Relaxed structures: Fm-3m Ag(111) on Pnma Sr2Sn(001)

19 cells of Ag(111) on 3 of Sr2Sn(001), with [31-4] along [1-10]; the film is strained by +2.8% and −4.5% in the plane and +0.9% along its normal. The learned potential PET-MAD placed the film on the substrate, for up to three pairs of terminations. DFT then relaxed up to 6 Å on each side of the interface, with the rest of the substrate held and the rest of the film rigid, and the same atoms of each slab alone.

The interface (Ag95Sn30Sr60), relaxed in r2SCAN+rVV10:
185
Lattice="5.3505 8.3881 0 -10.7009 8.3881 0 0 0 50.4" pbc="T T F"
Sr -1.338 3.938 7.642
Sr -6.688 12.326 7.642
Sr -1.338 12.326 7.642
Sn 1.337 2.15 8.383
Sr -4.02 7.216 8.356
Sr 1.33 7.216 8.356
Sn -4.013 10.538 8.383
Sn 1.337 10.538 8.383
Sr -4.02 15.604 8.356
Sr -1.341 1.193 10.056
Sr -6.691 9.581 10.056
Sr -1.341 9.581 10.056
Sn -6.693 6.256 10.273
Sn -1.343 6.256 10.273
Sn -6.693 14.644 10.273
Sr -4.014 4.05 11.128
Sr 1.336 4.05 11.128
Sr -4.014 12.438 11.128
Sr -9.363 8.209 12.494
Sr -4.013 8.209 12.494
Sr 1.338 8.209 12.494
Sn -1.338 2.107 13.241
Sn -6.688 10.495 13.241
Sn -1.338 10.495 13.241
Sr -6.688 5.503 13.576
Sr -1.338 5.503 13.576
Sr -6.688 13.891 13.576
Sr 1.338 2.885 15.062
Sr -4.013 11.273 15.062
Sr 1.338 11.273 15.062
Sn -4.013 6.281 15.396
Sn 1.338 6.281 15.396
Sn -4.013 14.669 15.396
Sr -6.688 8.567 16.143
Sr -1.338 8.567 16.143
Sr 4.013 8.567 16.143
Sr -1.338 4.373 17.533
Sr -6.688 12.761 17.533
Sr -1.338 12.761 17.533
Sn -9.363 10.475 18.28
Sn -4.013 10.475 18.28
Sn 1.338 10.475 18.28
Sr -4.013 7.079 18.614
Sr 1.338 7.079 18.614
Sr -4.013 15.467 18.614
Sr -1.338 1.309 20.1
Sr -6.688 9.697 20.1
Sr -1.338 9.697 20.1
Sn -6.688 6.301 20.435
Sn -1.338 6.301 20.435
Sn 4.013 6.301 20.435
Sr -4.013 4.015 21.182
Sr 1.338 4.015 21.182
Sr -4.013 12.403 21.182
Sr -9.363 8.209 22.572
Sr -4.013 8.209 22.572
Sr 1.338 8.209 22.572
Sn -1.338 2.107 23.319
Sn -6.688 10.495 23.319
Sn -1.338 10.495 23.319
Sr -6.688 5.503 23.653
Sr -1.338 5.503 23.653
Sr -6.688 13.891 23.653
Sr 1.338 2.885 25.139
Sr -4.013 11.273 25.139
Sr 1.338 11.273 25.139
Sn -4.013 6.281 25.474
Sn 1.338 6.281 25.474
Sn -4.013 14.669 25.474
Sr -6.688 8.567 26.221
Sr -1.338 8.567 26.221
Sr 4.013 8.567 26.221
Sr -6.666 12.715 27.538
Sr -1.35 4.269 27.554
Sr -1.358 12.69 27.55
Sn -3.978 10.329 28.255
Sn 1.298 10.317 28.264
Sn -9.342 10.395 28.263
Sr -4.019 7.095 28.767
Sr 1.326 7.092 28.792
Sr -4.001 15.576 28.781
Sr -1.324 1.193 30.42
Sr -1.356 9.418 30.42
Sr -6.632 9.601 30.379
Sn -6.64 14.486 30.547
Sn -1.39 5.911 30.565
Sn -6.727 6.192 30.592
Sr -4.146 3.993 30.785
Sr 1.401 4.039 30.8
Sr -3.963 12.421 30.755
Ag 2.646 6.904 32.962
Ag -7.774 7.77 33.003
Ag -5.237 15.721 32.972
Ag -1.023 3.801 33.125
Ag -2.947 6.009 33.13
Ag -0.136 6.478 33.081
Ag -4.964 8.198 33.112
Ag 0.943 1.605 33.167
Ag -5.769 5.548 33.224
Ag 0.675 9.135 33.153
Ag -1.304 11.298 33.217
Ag -6.096 13.063 33.172
Ag -2.176 8.661 33.356
Ag 3.461 9.559 33.422
Ag -6.97 10.443 33.358
Ag -4.128 10.799 33.351
Ag -3.213 13.538 33.429
Ag -3.812 3.299 33.565
Ag 1.817 4.245 33.62
Ag -4.427 6.652 35.546
Ag 1.222 7.513 35.469
Ag -9.218 8.383 35.492
Ag -0.499 2.272 35.624
Ag -1.613 7.101 35.627
Ag 4.04 7.96 35.609
Ag -6.406 8.839 35.603
Ag -0.773 9.749 35.631
Ag -5.608 11.544 35.647
Ag -4.767 14.184 35.611
Ag -2.493 4.471 35.659
Ag 0.256 4.945 35.681
Ag 3.159 5.363 35.69
Ag -7.265 6.241 35.662
Ag -3.623 9.278 35.691
Ag -8.402 11.017 35.747
Ag -2.785 11.937 35.671
Ag -0.014 12.439 35.682
Ag 2.027 10.139 35.764
Ag -0.047 0.683 38.004
Ag -2.018 2.89 38.004
Ag 0.797 3.332 38.004
Ag -3.99 5.098 38.004
Ag -1.174 5.539 38.004
Ag 1.642 5.981 38.004
Ag -5.961 7.305 38.004
Ag -3.145 7.747 38.004
Ag -0.329 8.188 38.004
Ag 2.487 8.63 38.004
Ag -7.932 9.513 38.004
Ag -5.116 9.954 38.004
Ag -2.3 10.395 38.004
Ag 0.516 10.837 38.004
Ag -7.087 12.162 38.004
Ag -4.271 12.603 38.004
Ag -1.455 13.044 38.004
Ag -6.243 14.81 38.004
Ag -3.427 15.252 38.004
Ag -1.563 1.308 40.36
Ag -3.534 3.515 40.36
Ag -0.718 3.957 40.36
Ag 2.098 4.398 40.36
Ag -5.505 5.723 40.36
Ag -2.689 6.164 40.36
Ag 0.127 6.606 40.36
Ag 2.943 7.047 40.36
Ag -7.477 7.93 40.36
Ag -4.661 8.372 40.36
Ag -1.845 8.813 40.36
Ag 0.971 9.255 40.36
Ag -9.448 10.138 40.36
Ag -6.632 10.579 40.36
Ag -3.816 11.02 40.36
Ag -1 11.462 40.36
Ag -5.787 13.228 40.36
Ag -2.971 13.669 40.36
Ag -4.942 15.877 40.36
Ag -0.272 2.365 42.744
Ag -5.059 4.13 42.744
Ag -2.244 4.572 42.744
Ag 0.573 5.013 42.744
Ag 3.389 5.455 42.744
Ag -7.031 6.338 42.744
Ag -4.215 6.779 42.744
Ag -1.399 7.221 42.744
Ag 1.417 7.662 42.744
Ag 4.233 8.104 42.744
Ag -9.002 8.545 42.744
Ag -6.186 8.987 42.744
Ag -3.37 9.428 42.744
Ag -0.554 9.87 42.744
Ag 2.262 10.311 42.744
Ag -8.157 11.194 42.744
Ag -5.341 11.636 42.744
Ag -2.525 12.077 42.744
Ag -4.496 14.284 42.744

The strained slab of Fm-3m Ag(111) alone (Ag95), relaxed in r2SCAN+rVV10:
95
Lattice="5.3505 8.3881 0 -10.7009 8.3881 0 0 0 23.04" pbc="T T F"
Ag 0.983 1.595 6.783
Ag -3.804 3.363 6.784
Ag -0.986 3.802 6.786
Ag 1.831 4.246 6.786
Ag -5.773 5.567 6.783
Ag -2.958 6.01 6.783
Ag -0.144 6.452 6.784
Ag 2.672 6.897 6.782
Ag -7.749 7.776 6.781
Ag -4.932 8.217 6.782
Ag -2.115 8.659 6.784
Ag 0.701 9.103 6.785
Ag 3.517 9.544 6.781
Ag -6.901 10.425 6.782
Ag -4.088 10.867 6.78
Ag -1.27 11.307 6.785
Ag -6.053 13.075 6.783
Ag -3.239 13.514 6.782
Ag -5.214 15.723 6.782
Ag -0.534 2.218 9.16
Ag -2.504 4.424 9.162
Ag 0.311 4.868 9.162
Ag 3.126 5.307 9.158
Ag -7.291 6.189 9.159
Ag -4.476 6.63 9.159
Ag -1.661 7.074 9.161
Ag 1.155 7.517 9.162
Ag 3.972 7.956 9.161
Ag -9.264 8.396 9.159
Ag -6.449 8.837 9.161
Ag -3.634 9.281 9.159
Ag -0.818 9.721 9.165
Ag 2 10.164 9.16
Ag -8.419 11.045 9.162
Ag -5.604 11.485 9.162
Ag -2.789 11.93 9.16
Ag 0.028 12.369 9.161
Ag -4.757 14.135 9.163
Ag -0.07 0.636 11.52
Ag -2.041 2.843 11.52
Ag 0.775 3.284 11.52
Ag -4.013 5.051 11.52
Ag -1.197 5.492 11.52
Ag 1.619 5.933 11.52
Ag -5.984 7.258 11.52
Ag -3.168 7.699 11.52
Ag -0.352 8.141 11.52
Ag 2.464 8.582 11.52
Ag -7.955 9.465 11.52
Ag -5.139 9.907 11.52
Ag -2.323 10.348 11.52
Ag 0.493 10.79 11.52
Ag -7.11 12.114 11.52
Ag -4.294 12.556 11.52
Ag -1.478 12.997 11.52
Ag -6.266 14.763 11.52
Ag -3.45 15.204 11.52
Ag -1.586 1.261 13.877
Ag -3.557 3.468 13.877
Ag -0.741 3.909 13.877
Ag 2.075 4.351 13.877
Ag -5.528 5.675 13.877
Ag -2.712 6.117 13.877
Ag 0.104 6.558 13.877
Ag 2.92 7 13.877
Ag -7.5 7.883 13.877
Ag -4.684 8.324 13.877
Ag -1.868 8.766 13.877
Ag 0.948 9.207 13.877
Ag -9.471 10.09 13.877
Ag -6.655 10.532 13.877
Ag -3.839 10.973 13.877
Ag -1.023 11.415 13.877
Ag -5.81 13.181 13.877
Ag -2.994 13.622 13.877
Ag -4.965 15.829 13.877
Ag -0.295 2.317 16.26
Ag -5.082 4.083 16.26
Ag -2.266 4.525 16.26
Ag 0.55 4.966 16.26
Ag 3.366 5.408 16.26
Ag -7.054 6.291 16.26
Ag -4.238 6.732 16.26
Ag -1.422 7.173 16.26
Ag 1.394 7.615 16.26
Ag 4.21 8.056 16.26
Ag -9.025 8.498 16.26
Ag -6.209 8.939 16.26
Ag -3.393 9.381 16.26
Ag -0.577 9.822 16.26
Ag 2.239 10.264 16.26
Ag -8.18 11.147 16.26
Ag -5.364 11.588 16.26
Ag -2.548 12.03 16.26
Ag -4.519 14.237 16.26
